Relaxed structures from a DFT study of interstitial C at the coincidence interface of Si-terminated CoSi2(111) with N-terminated wurtzite AlN(000-1)

They can include metastable forms and reference structures, such as a clean host or a free molecule. Learned potentials proposed many of the starting structures, and made any amorphous part.

A periodic cell (Al52CCo36N52Si72), relaxed in r2SCAN with the first 53 atoms held:
213
Lattice="11.2757 0 0 -5.6379 9.765 0 -1.1469 0.1713 22.6088" pbc="T T T"
Co 1.336 0.037 0.411
Co 5.09 0.062 0.425
Co 3.143 3.246 0.444
Co -0.554 3.274 0.433
Co -2.417 6.636 0.377
Co 5.113 6.554 0.401
Co 3.284 9.759 0.373
Co 6.971 3.286 0.582
Si -0.534 5.492 1.172
Si 3.195 5.456 1.185
Si 1.358 8.713 1.197
Si 5.07 2.213 1.343
Si 8.859 2.172 1.307
Si 6.989 5.485 1.274
Si 5.119 8.709 1.316
Si -2.42 8.757 1.317
Si 1.305 2.182 1.351
N 0.176 6.709 19.482
N 4.488 2.232 19.63
N 7.559 2.936 19.614
N -0.649 3.712 19.625
N 2.351 4.533 19.625
N 5.415 5.24 19.62
N -2.798 5.924 19.609
N 3.19 7.514 19.621
N -2.012 8.928 19.637
N 0.988 9.7 19.614
N 9.715 0.719 19.677
N 1.488 1.466 19.693
N -5.023 8.213 19.681
Al 6.229 1.706 20.177
Al 4.09 4 20.186
Al 7.144 4.7 20.184
Al -1.04 5.482 20.207
Al 1.856 6.281 20.202
Al -0.272 8.388 20.196
Al 3.259 0.918 20.273
Al -1.973 2.517 20.271
Al 1.117 3.248 20.291
Al 4.889 6.96 20.266
Al -3.301 7.631 20.295
Al 2.716 9.279 20.291
Al 0.179 0.21 20.4
Si 0.177 4.501 22.486
Si -5.459 7.832 22.547
Si 2.111 7.807 22.468
Si -1.71 7.852 22.473
Si -1.66 1.294 22.553
Si 2.057 1.276 22.568
Si 5.848 1.311 22.583
Si 3.943 4.515 22.59
Si -3.594 4.557 22.588
Co 0.189 6.721 22.59
Si 1.358 6.543 2.707
Si 5.102 6.531 2.747
Si -2.413 6.554 2.74
Si -0.521 3.24 2.775
Si 3.217 3.246 2.794
Si 6.977 3.25 2.845
Si -4.297 9.777 2.789
Si -0.543 9.781 2.772
Si 3.249 9.761 2.753
Co -0.493 5.45 3.417
Co 3.199 5.452 3.459
Co 6.981 5.467 3.519
Co 1.358 8.688 3.47
Co 5.09 2.141 3.62
Co 8.88 2.14 3.554
Co 1.358 2.162 3.616
Co -2.427 8.705 3.578
Co 5.107 8.672 3.588
Si -2.384 4.36 4.156
Si 5.086 4.362 4.244
Si 1.353 4.34 4.312
Si -0.528 7.607 4.255
Si 3.218 7.602 4.349
Si -0.519 1.062 4.378
Si 7.004 1.06 4.358
Si -4.292 7.615 4.378
Si 3.212 1.065 4.459
Si -0.476 5.409 5.705
Si 8.904 2.064 5.819
Si 3.193 5.429 5.757
Si 6.97 5.442 5.767
Si 1.37 8.666 5.792
Si 1.374 2.102 5.9
Si 5.115 2.074 5.877
Si -2.43 8.681 5.859
Si 5.111 8.656 5.888
Co -2.38 4.305 6.386
Co 5.082 4.34 6.521
Co -0.508 7.563 6.523
Co -0.512 1.028 6.71
Co 1.369 4.347 6.672
Co 3.177 7.567 6.688
Co 7.068 1.024 6.785
Co -4.275 7.581 6.792
Co 3.201 0.981 6.922
Si -0.554 3.233 7.144
Si 7.038 3.266 7.056
Si -2.361 6.418 7.081
Si 3.265 3.183 7.227
Si 5.06 6.472 7.202
Si -0.482 9.69 7.294
Si 1.261 6.52 7.392
Si 3.327 9.671 7.543
Si -4.351 9.721 7.678
Si 5.27 3.776 8.707
Si -2.401 4.26 8.699
Si -0.784 7.461 8.779
Si 1.814 4.276 8.866
Si 7.055 0.577 9.04
Si -0.537 1.183 8.974
Si -4.697 7.419 8.997
Si 3.046 7.41 8.985
Co 7.205 2.85 9.237
Co -0.331 3.55 9.34
Co -2.733 6.41 9.28
Co 3.509 2.445 9.396
Co 4.851 5.93 9.384
Co -1.006 9.696 9.46
C 2.874 5.592 9.699
Co 3.433 9.574 9.948
Co 1.109 6.455 9.998
Si 6.937 4.981 10.162
Si 5.56 1.855 10.343
Si 9.095 2.297 10.293
Si -0.956 5.511 10.344
Co -4.976 9.615 10.308
Si 1.245 2.47 10.4
Si 3.803 4.253 10.526
Si 4.859 7.856 10.541
Si -3.017 8.219 10.482
Si 2.871 0.76 10.602
Si 0.415 8.471 10.551
N 7.031 4.857 12.04
N 6.059 1.814 12.134
N 9.207 2.484 12.102
N 1.085 3.119 12.148
N -1.136 5.48 12.162
N 1.839 6.269 12.249
N 4.902 7.179 12.217
N 2.748 9.326 12.2
N 0.202 0.249 12.331
N 4.008 4.103 12.266
N -3.186 7.83 12.258
N -0.147 8.54 12.267
N 3.168 0.98 12.379
Al 7.452 3.055 12.618
Al -0.693 3.687 12.647
Al 9.721 0.712 12.725
Al 5.328 5.389 12.726
Al -2.868 6.022 12.687
Al 6.727 0.108 12.8
Al 2.231 4.55 12.78
Al 0.18 6.74 12.792
Al 3.089 7.572 12.752
Al -4.978 8.33 12.84
Al 1.44 1.442 12.941
Al 4.402 2.312 12.853
Al -1.891 9.04 12.882
N 7.513 3.02 14.559
N -0.696 3.727 14.574
N 5.356 5.289 14.626
N -2.882 5.995 14.599
N 9.715 0.76 14.657
N 4.478 2.281 14.716
N 2.301 4.493 14.67
N 0.132 6.759 14.684
N 3.189 7.528 14.667
N -5.011 8.251 14.719
N -1.976 9.014 14.736
N 1.03 9.811 14.681
N 1.466 1.496 14.788
Al -2.014 2.5 15.202
Al 7.092 4.76 15.211
Al -1.152 5.471 15.198
Al 1.894 6.265 15.218
Al 2.776 9.286 15.244
Al 0.151 0.239 15.298
Al 3.202 0.998 15.322
Al 6.231 1.786 15.258
Al 1.014 3.25 15.286
Al 4.048 4.04 15.261
Al 4.925 7.032 15.26
Al -3.287 7.737 15.274
Al -0.245 8.52 15.269
N -1.997 2.487 17.117
N 7.11 4.732 17.116
N -1.136 5.458 17.086
N 1.916 6.252 17.106
N -0.265 8.501 17.138
N 2.769 9.268 17.145
N 0.165 0.227 17.193
N 3.203 0.976 17.2
N 6.235 1.748 17.15
N 1.04 3.241 17.172
N 4.071 4.011 17.154
N 4.937 7.005 17.156
N -3.298 7.72 17.162
Al 0.168 6.728 17.63
Al 4.494 2.246 17.738
Al 7.554 2.979 17.72
Al -0.693 3.728 17.73
Al 2.33 4.516 17.73
Al 5.385 5.257 17.726
Al -2.844 5.968 17.717
Al 3.196 7.513 17.722
Al -2.002 8.973 17.745
Al 1.03 9.741 17.723
Al 9.71 0.735 17.767
Al 1.463 1.479 17.785
Al -5.031 8.241 17.776

A periodic cell (Al52CCo36N52Si72), relaxed in r2SCAN with the first 53 atoms held:
213
Lattice="11.2757 0 0 -5.6379 9.765 0 -1.1469 0.1713 22.6088" pbc="T T T"
Co 1.336 0.037 0.411
Co 5.09 0.062 0.425
Co 3.143 3.246 0.444
Co -0.554 3.274 0.433
Co -2.417 6.636 0.377
Co 5.113 6.554 0.401
Co 3.284 9.759 0.373
Co 6.971 3.286 0.582
Si -0.534 5.492 1.172
Si 3.195 5.456 1.185
Si 1.358 8.713 1.197
Si 5.07 2.213 1.343
Si 8.859 2.172 1.307
Si 6.989 5.485 1.274
Si 5.119 8.709 1.316
Si -2.42 8.757 1.317
Si 1.305 2.182 1.351
N 0.176 6.709 19.482
N 4.488 2.232 19.63
N 7.559 2.936 19.614
N -0.649 3.712 19.625
N 2.351 4.533 19.625
N 5.415 5.24 19.62
N -2.798 5.924 19.609
N 3.19 7.514 19.621
N -2.012 8.928 19.637
N 0.988 9.7 19.614
N 9.715 0.719 19.677
N 1.488 1.466 19.693
N -5.023 8.213 19.681
Al 6.229 1.706 20.177
Al 4.09 4 20.186
Al 7.144 4.7 20.184
Al -1.04 5.482 20.207
Al 1.856 6.281 20.202
Al -0.272 8.388 20.196
Al 3.259 0.918 20.273
Al -1.973 2.517 20.271
Al 1.117 3.248 20.291
Al 4.889 6.96 20.266
Al -3.301 7.631 20.295
Al 2.716 9.279 20.291
Al 0.179 0.21 20.4
Si 0.177 4.501 22.486
Si -5.459 7.832 22.547
Si 2.111 7.807 22.468
Si -1.71 7.852 22.473
Si -1.66 1.294 22.553
Si 2.057 1.276 22.568
Si 5.848 1.311 22.583
Si 3.943 4.515 22.59
Si -3.594 4.557 22.588
Co 0.189 6.721 22.59
Si 1.355 6.538 2.709
Si 5.09 6.516 2.741
Si -2.413 6.557 2.742
Si 3.241 9.758 2.75
Si -0.526 3.247 2.772
Si 3.212 3.235 2.795
Si 6.967 3.255 2.838
Si -4.298 9.775 2.79
Si -0.548 9.783 2.776
Co -0.494 5.454 3.436
Co 8.865 2.149 3.53
Co 3.19 5.428 3.47
Co 6.973 5.468 3.512
Co 1.348 8.684 3.472
Co 5.092 2.147 3.624
Co 1.345 2.163 3.617
Co -2.428 8.704 3.587
Co 5.102 8.658 3.561
Si -2.395 4.361 4.14
Si -0.546 1.055 4.335
Si 1.339 4.335 4.335
Si 5.085 4.358 4.265
Si -0.527 7.611 4.288
Si 3.202 7.586 4.321
Si 3.212 1.08 4.446
Si 6.996 1.053 4.362
Si -4.299 7.613 4.366
Si -0.48 5.428 5.733
Si 8.877 2.084 5.773
Si 3.174 5.382 5.78
Si 6.971 5.444 5.751
Si 5.082 8.624 5.834
Si 1.368 8.66 5.809
Si 1.348 2.117 5.886
Si 5.124 2.095 5.883
Si -2.418 8.68 5.86
Co -2.395 4.325 6.364
Co -0.597 0.968 6.645
Co 5.113 4.347 6.566
Co 3.169 7.518 6.632
Co -0.508 7.568 6.582
Co 3.212 1.031 6.848
Co 7.091 1.024 6.795
Co 1.325 4.335 6.753
Co -4.293 7.581 6.775
Si -0.597 3.212 7.094
Si 7.061 3.256 7.075
Si -2.376 6.433 7.092
Si 5.043 6.489 7.156
Si 3.246 3.226 7.27
Si -0.496 9.716 7.305
Si 1.264 6.504 7.483
Si -4.333 9.769 7.452
Si 3.246 9.557 7.6
Si 5.332 3.74 8.734
Si -2.378 4.265 8.668
Si -0.377 1.294 8.796
Si -0.832 7.479 8.839
Si 3.222 7.128 8.895
Si 6.961 0.538 9.03
Si 1.773 4.34 9.011
Si -4.689 7.832 8.998
Co 7.295 2.782 9.268
Co -0.339 3.543 9.278
Co 5.281 5.964 9.319
Co -2.899 6.425 9.274
Co 3.507 2.601 9.442
Co -1.091 9.703 9.464
Co 1.215 6.512 9.911
C 9.834 0.507 10.055
Co 2.783 8.906 10.157
Si 7.062 4.832 10.271
Si -0.933 5.497 10.306
Si 5.563 1.855 10.358
Si 9.217 2.277 10.359
Si 3.849 4.555 10.402
Co -5.038 9.734 10.38
Si 1.186 2.508 10.451
Si -2.982 8.293 10.491
Si 0.468 8.55 10.534
Si 2.852 0.853 10.612
Si 4.809 7.823 10.575
N 6.068 1.82 12.147
N 7.08 4.821 12.106
N -1.104 5.494 12.127
N 9.225 2.507 12.159
N 1.079 3.136 12.188
N 4.013 4.184 12.172
N 1.875 6.256 12.206
N -0.149 8.548 12.248
N 4.939 7.181 12.254
N -3.167 7.848 12.251
N 2.718 9.284 12.297
N 0.218 0.248 12.379
N 3.174 1.014 12.386
Al 9.722 0.702 12.692
Al 7.476 3.031 12.672
Al -0.686 3.708 12.686
Al 5.357 5.394 12.734
Al -2.832 6.037 12.689
Al 6.707 0.098 12.832
Al 4.401 2.368 12.814
Al 2.252 4.552 12.766
Al 0.214 6.752 12.761
Al 3.111 7.547 12.774
Al -4.954 8.33 12.857
Al -1.877 9.064 12.878
Al 1.445 1.456 12.963
N 7.523 3.014 14.594
N -0.688 3.74 14.598
N 5.373 5.286 14.631
N -2.862 6.005 14.599
N 9.718 0.755 14.653
N 4.482 2.304 14.693
N 2.317 4.495 14.662
N 0.153 6.762 14.663
N 3.201 7.513 14.687
N -4.996 8.25 14.733
N -1.967 9.024 14.734
N 1.022 9.816 14.706
N 1.471 1.502 14.804
Al -2.003 2.492 15.21
Al 7.11 4.763 15.215
Al -1.135 5.484 15.204
Al 1.905 6.261 15.225
Al 2.78 9.283 15.236
Al 0.152 0.24 15.297
Al 3.213 1.011 15.315
Al 6.226 1.792 15.267
Al 1.027 3.258 15.29
Al 4.059 4.048 15.266
Al 4.938 7.029 15.266
Al -3.273 7.745 15.28
Al -0.24 8.518 15.27
N -1.99 2.487 17.125
N 7.118 4.737 17.12
N -1.129 5.464 17.089
N 1.918 6.251 17.111
N -0.263 8.498 17.139
N 2.772 9.268 17.144
N 0.168 0.228 17.195
N 3.211 0.98 17.197
N 6.234 1.752 17.157
N 1.047 3.245 17.175
N 4.076 4.014 17.158
N 4.944 7.005 17.162
N -3.29 7.724 17.166
Al 0.173 6.73 17.634
Al 4.497 2.249 17.742
Al 7.559 2.981 17.719
Al -0.688 3.73 17.73
Al 2.335 4.517 17.734
Al 5.392 5.259 17.727
Al -2.838 5.972 17.719
Al 3.201 7.515 17.72
Al -1.996 8.977 17.745
Al 1.033 9.742 17.72
Al 9.714 0.734 17.767
Al 1.467 1.481 17.781
Al -5.026 8.243 17.776

A periodic cell (Al52CCo36N52Si72), relaxed in r2SCAN with the first 53 atoms held:
213
Lattice="11.2757 0 0 -5.6379 9.765 0 -1.1469 0.1713 22.6088" pbc="T T T"
Co 1.336 0.037 0.411
Co 5.09 0.062 0.425
Co 3.143 3.246 0.444
Co -0.554 3.274 0.433
Co -2.417 6.636 0.377
Co 5.113 6.554 0.401
Co 3.284 9.759 0.373
Co 6.971 3.286 0.582
Si -0.534 5.492 1.172
Si 3.195 5.456 1.185
Si 1.358 8.713 1.197
Si 5.07 2.213 1.343
Si 8.859 2.172 1.307
Si 6.989 5.485 1.274
Si 5.119 8.709 1.316
Si -2.42 8.757 1.317
Si 1.305 2.182 1.351
N 0.176 6.709 19.482
N 4.488 2.232 19.63
N 7.559 2.936 19.614
N -0.649 3.712 19.625
N 2.351 4.533 19.625
N 5.415 5.24 19.62
N -2.798 5.924 19.609
N 3.19 7.514 19.621
N -2.012 8.928 19.637
N 0.988 9.7 19.614
N 9.715 0.719 19.677
N 1.488 1.466 19.693
N -5.023 8.213 19.681
Al 6.229 1.706 20.177
Al 4.09 4 20.186
Al 7.144 4.7 20.184
Al -1.04 5.482 20.207
Al 1.856 6.281 20.202
Al -0.272 8.388 20.196
Al 3.259 0.918 20.273
Al -1.973 2.517 20.271
Al 1.117 3.248 20.291
Al 4.889 6.96 20.266
Al -3.301 7.631 20.295
Al 2.716 9.279 20.291
Al 0.179 0.21 20.4
Si 0.177 4.501 22.486
Si -5.459 7.832 22.547
Si 2.111 7.807 22.468
Si -1.71 7.852 22.473
Si -1.66 1.294 22.553
Si 2.057 1.276 22.568
Si 5.848 1.311 22.583
Si 3.943 4.515 22.59
Si -3.594 4.557 22.588
Co 0.189 6.721 22.59
Si 8.868 0.031 2.748
Si -2.446 6.579 2.74
Si 1.344 6.565 2.699
Si 5.096 6.569 2.75
Si 1.324 0.036 2.776
Si 5.075 0.056 2.776
Si -0.547 3.256 2.771
Si 3.2 3.262 2.799
Si 6.957 3.276 2.849
Co -0.529 5.476 3.398
Co 3.198 5.483 3.433
Co 6.955 5.487 3.522
Co 1.336 8.722 3.464
Co 1.319 2.167 3.621
Co 5.069 2.182 3.641
Co 8.857 2.167 3.576
Co -2.447 8.744 3.571
Co 5.088 8.737 3.588
Si -2.416 4.385 4.179
Si 1.33 4.384 4.211
Si -0.548 7.639 4.197
Si 5.065 4.396 4.293
Si 3.2 7.64 4.3
Si -4.321 7.656 4.346
Si -0.558 1.111 4.432
Si 6.973 1.1 4.381
Si 3.185 1.113 4.461
Si -0.533 5.476 5.681
Si 3.175 5.483 5.728
Si 8.85 2.158 5.84
Si 6.912 5.515 5.768
Si 1.33 8.73 5.792
Si 1.318 2.117 5.912
Si 5.064 2.16 5.906
Si -2.479 8.76 5.853
Si 5.053 8.781 5.893
Co -2.456 4.415 6.426
Co -0.556 7.638 6.443
Co 1.342 4.373 6.465
Co 5.048 4.43 6.624
Co 3.151 7.628 6.597
Co -4.345 7.694 6.695
Co 7.028 1.09 6.822
Co -0.602 1.135 6.9
Co 3.156 1.066 6.914
Si 6.976 3.329 7.096
Si -0.565 3.398 7.107
Si -2.427 6.548 7.058
Si 3.161 3.29 7.245
Si 5.017 6.593 7.165
Si 1.25 6.52 7.282
Si -0.543 9.726 7.276
Si 3.205 9.629 7.593
Si -4.367 9.77 7.696
Si -2.469 4.125 8.726
Si 1.331 4.239 8.727
Si -0.8 7.383 8.723
Si 5.155 3.753 8.787
Si 3.098 7.266 8.902
Si -4.612 7.511 8.954
Si 6.924 0.541 9.06
Si -0.721 0.836 9.144
Co 7.089 2.765 9.246
Co -0.58 3.09 9.287
Co 5.04 5.902 9.279
Co -2.721 6.281 9.268
Co 3.289 2.676 9.434
Co -1.053 9.592 9.448
Co 1.085 6.355 9.598
Co 3.152 9.33 10.1
Si 6.949 4.888 10.204
Si -0.851 5.282 10.212
Si 5.395 1.81 10.332
Si 8.92 2.098 10.335
Co -4.892 9.499 10.327
Si 1.189 2.469 10.419
Si -2.888 8.169 10.423
Si 0.525 8.393 10.441
Si 3.609 4.573 10.539
Si 4.862 7.718 10.526
Si 2.91 0.8 10.571
C 2.159 5.765 10.93
N 6.055 1.744 12.123
N 9.179 2.392 12.126
N 7.076 4.79 12.066
N -1.039 5.386 12.07
N 1.087 3.073 12.183
N 4.964 7.116 12.245
N -3.108 7.776 12.211
N -0.066 8.457 12.192
N 2.798 9.247 12.228
N 0.237 0.188 12.319
N 4.056 4.069 12.27
N 2.002 6.151 12.302
N 3.201 0.945 12.367
Al 7.444 2.986 12.638
Al -0.695 3.604 12.644
Al -2.791 5.959 12.628
Al 9.762 0.654 12.742
Al 5.373 5.321 12.746
Al 0.226 6.675 12.722
Al 4.43 2.286 12.848
Al 3.227 7.555 12.832
Al -4.91 8.27 12.812
Al -1.825 8.998 12.83
Al 1.116 9.809 12.768
Al 1.47 1.379 12.933
Al 2.319 4.374 12.88
N 7.529 2.974 14.574
N -0.679 3.676 14.573
N 5.393 5.249 14.649
N -2.829 5.952 14.561
N 0.197 6.702 14.62
N 9.745 0.711 14.666
N 4.501 2.244 14.718
N 2.328 4.434 14.73
N 3.223 7.482 14.703
N -4.966 8.208 14.704
N -1.93 8.971 14.698
N 1.061 9.766 14.661
N 1.494 1.449 14.783
Al -1.998 2.456 15.205
Al 7.135 4.726 15.206
Al -1.112 5.43 15.178
Al 1.928 6.216 15.25
Al -3.24 7.696 15.25
Al -0.207 8.471 15.242
Al 0.185 0.19 15.297
Al 3.233 0.952 15.31
Al 6.249 1.739 15.255
Al 1.025 3.19 15.304
Al 4.093 3.996 15.285
Al 4.977 6.992 15.272
Al 2.796 9.254 15.258
N 6.249 1.72 17.149
N -1.983 2.463 17.119
N 7.135 4.713 17.114
N -1.112 5.439 17.071
N 1.931 6.229 17.12
N -3.274 7.697 17.145
N -0.245 8.471 17.116
N 2.783 9.246 17.15
N 0.182 0.2 17.191
N 3.221 0.948 17.192
N 1.051 3.21 17.181
N 4.092 3.987 17.17
N 4.959 6.985 17.162
Al 0.182 6.707 17.636
Al 4.509 2.221 17.741
Al 7.567 2.958 17.719
Al -0.681 3.708 17.732
Al 2.344 4.489 17.735
Al 5.407 5.238 17.73
Al -2.823 5.95 17.714
Al 3.215 7.495 17.728
Al -1.983 8.949 17.74
Al 1.041 9.718 17.724
Al 9.727 0.714 17.77
Al 1.479 1.452 17.788
Al -5.008 8.22 17.777

A periodic cell (Al52CCo36N52Si72), relaxed in r2SCAN with the first 53 atoms held:
213
Lattice="11.2757 0 0 -5.6379 9.765 0 -1.1469 0.1713 22.6088" pbc="T T T"
Co 1.336 0.037 0.411
Co 5.09 0.062 0.425
Co 3.143 3.246 0.444
Co -0.554 3.274 0.433
Co -2.417 6.636 0.377
Co 5.113 6.554 0.401
Co 3.284 9.759 0.373
Co 6.971 3.286 0.582
Si -0.534 5.492 1.172
Si 3.195 5.456 1.185
Si 1.358 8.713 1.197
Si 5.07 2.213 1.343
Si 8.859 2.172 1.307
Si 6.989 5.485 1.274
Si 5.119 8.709 1.316
Si -2.42 8.757 1.317
Si 1.305 2.182 1.351
N 0.176 6.709 19.482
N 4.488 2.232 19.63
N 7.559 2.936 19.614
N -0.649 3.712 19.625
N 2.351 4.533 19.625
N 5.415 5.24 19.62
N -2.798 5.924 19.609
N 3.19 7.514 19.621
N -2.012 8.928 19.637
N 0.988 9.7 19.614
N 9.715 0.719 19.677
N 1.488 1.466 19.693
N -5.023 8.213 19.681
Al 6.229 1.706 20.177
Al 4.09 4 20.186
Al 7.144 4.7 20.184
Al -1.04 5.482 20.207
Al 1.856 6.281 20.202
Al -0.272 8.388 20.196
Al 3.259 0.918 20.273
Al -1.973 2.517 20.271
Al 1.117 3.248 20.291
Al 4.889 6.96 20.266
Al -3.301 7.631 20.295
Al 2.716 9.279 20.291
Al 0.179 0.21 20.4
Si 0.177 4.501 22.486
Si -5.459 7.832 22.547
Si 2.111 7.807 22.468
Si -1.71 7.852 22.473
Si -1.66 1.294 22.553
Si 2.057 1.276 22.568
Si 5.848 1.311 22.583
Si 3.943 4.515 22.59
Si -3.594 4.557 22.588
Co 0.189 6.721 22.59
Si -2.422 6.543 2.742
Si 1.351 6.507 2.7
Si 5.087 6.504 2.744
Si -0.533 3.228 2.772
Si 3.196 3.218 2.793
Si 6.959 3.243 2.841
Si 3.237 9.743 2.75
Si -4.306 9.764 2.79
Si -0.558 9.771 2.774
Co -0.503 5.43 3.433
Co 1.34 8.65 3.436
Co 8.864 2.131 3.534
Co 3.189 5.402 3.469
Co 6.967 5.454 3.52
Co 1.327 2.141 3.634
Co 5.066 2.139 3.611
Co -2.439 8.691 3.587
Co 5.099 8.652 3.571
Si -2.402 4.342 4.148
Si 6.973 1.028 4.303
Si 1.332 4.311 4.338
Si 5.085 4.336 4.285
Si -0.54 7.585 4.26
Si 3.201 7.558 4.295
Si -0.551 1.039 4.373
Si -4.306 7.596 4.371
Si 3.191 1.061 4.458
Si -0.497 5.373 5.729
Si 1.331 8.581 5.738
Si 8.854 2.037 5.777
Si 3.184 5.334 5.776
Si 6.967 5.413 5.764
Si 5.097 8.616 5.849
Si 1.318 2.075 5.928
Si 5.092 2.072 5.864
Si -2.454 8.665 5.865
Co -2.411 4.266 6.38
Co -0.529 7.521 6.543
Co 6.999 0.95 6.635
Co 5.132 4.31 6.612
Co 3.155 7.466 6.593
Co -0.626 0.955 6.726
Co 1.318 4.307 6.747
Co -4.305 7.572 6.793
Co 3.175 1.001 6.873
Si 7.06 3.158 7.096
Si -2.391 6.409 7.081
Si -0.597 3.168 7.165
Si 5.028 6.473 7.158
Si 3.242 3.197 7.267
Si 3.17 9.549 7.304
Si -0.54 9.67 7.253
Si 1.248 6.471 7.452
Si -4.383 9.793 7.652
Si -2.379 4.316 8.634
Si 5.407 3.729 8.778
Si -0.82 7.496 8.795
Si 6.992 0.538 8.896
Si 3.177 7.188 8.883
Si -0.76 1.178 8.961
Si 1.821 4.295 9.001
Si -4.666 7.781 9.015
Co 7.384 2.731 9.345
Co -0.328 3.664 9.342
Co 5.26 5.951 9.312
Co -2.846 6.429 9.283
Co 3.55 2.612 9.438
Co -1.068 9.71 9.431
C 8.724 1.147 9.722
Co 1.141 6.474 9.867
Co 2.686 9.002 10.189
Co -4.912 9.759 10.228
Si 5.562 1.819 10.337
Si 7.082 4.878 10.272
Si 1.166 2.476 10.427
Si 3.875 4.551 10.41
Si -0.973 5.574 10.355
Si -1.968 2.682 10.489
Si 4.797 7.898 10.513
Si -2.944 8.297 10.483
Si 0.462 8.561 10.519
Si 2.898 0.866 10.595
N 6.096 1.837 12.129
N 7.091 4.852 12.111
N -2.002 2.588 12.245
N 1.096 3.153 12.18
N 4.034 4.203 12.178
N -1.097 5.54 12.173
N 1.893 6.28 12.216
N 4.951 7.224 12.205
N -0.138 8.568 12.248
N 0.207 0.297 12.287
N -3.162 7.879 12.251
N 2.76 9.332 12.277
N 3.189 1.033 12.378
Al 9.738 0.744 12.736
Al 7.476 3.067 12.698
Al 5.366 5.437 12.718
Al -2.831 6.074 12.711
Al 6.729 0.116 12.81
Al 4.42 2.386 12.801
Al -0.628 3.775 12.751
Al 2.273 4.571 12.76
Al 0.236 6.787 12.775
Al 3.135 7.579 12.756
Al -4.957 8.379 12.818
Al 1.453 1.473 12.943
Al -1.865 9.085 12.877
N 7.529 3.037 14.607
N -0.664 3.772 14.639
N 5.382 5.316 14.621
N -2.856 6.029 14.614
N 9.733 0.782 14.664
N 4.497 2.321 14.684
N 2.33 4.512 14.66
N 0.168 6.786 14.674
N 3.215 7.54 14.675
N -4.992 8.285 14.705
N -1.956 9.044 14.733
N 1.039 9.835 14.692
N 1.479 1.517 14.79
Al -1.991 2.522 15.222
Al 7.113 4.789 15.222
Al -1.125 5.516 15.22
Al 1.921 6.281 15.22
Al 2.79 9.302 15.239
Al 0.167 0.261 15.306
Al 3.223 1.03 15.308
Al 6.235 1.806 15.267
Al 1.05 3.274 15.3
Al 4.074 4.068 15.258
Al 4.95 7.057 15.258
Al -3.271 7.773 15.274
Al -0.228 8.541 15.269
N -1.985 2.5 17.13
N 7.122 4.75 17.123
N -1.124 5.481 17.099
N 1.928 6.263 17.108
N -0.256 8.512 17.138
N 2.778 9.279 17.144
N 0.175 0.24 17.197
N 3.216 0.993 17.191
N 6.239 1.761 17.156
N 1.058 3.254 17.181
N 4.085 4.025 17.152
N 4.952 7.02 17.155
N -3.289 7.739 17.161
Al 0.182 6.743 17.635
Al 4.502 2.26 17.741
Al 7.562 2.991 17.721
Al -0.68 3.743 17.732
Al 2.344 4.528 17.734
Al 5.396 5.271 17.728
Al -2.835 5.986 17.721
Al 3.208 7.525 17.72
Al -1.992 8.988 17.743
Al 1.038 9.752 17.723
Al 9.718 0.745 17.77
Al 1.476 1.491 17.786
Al -5.021 8.255 17.779
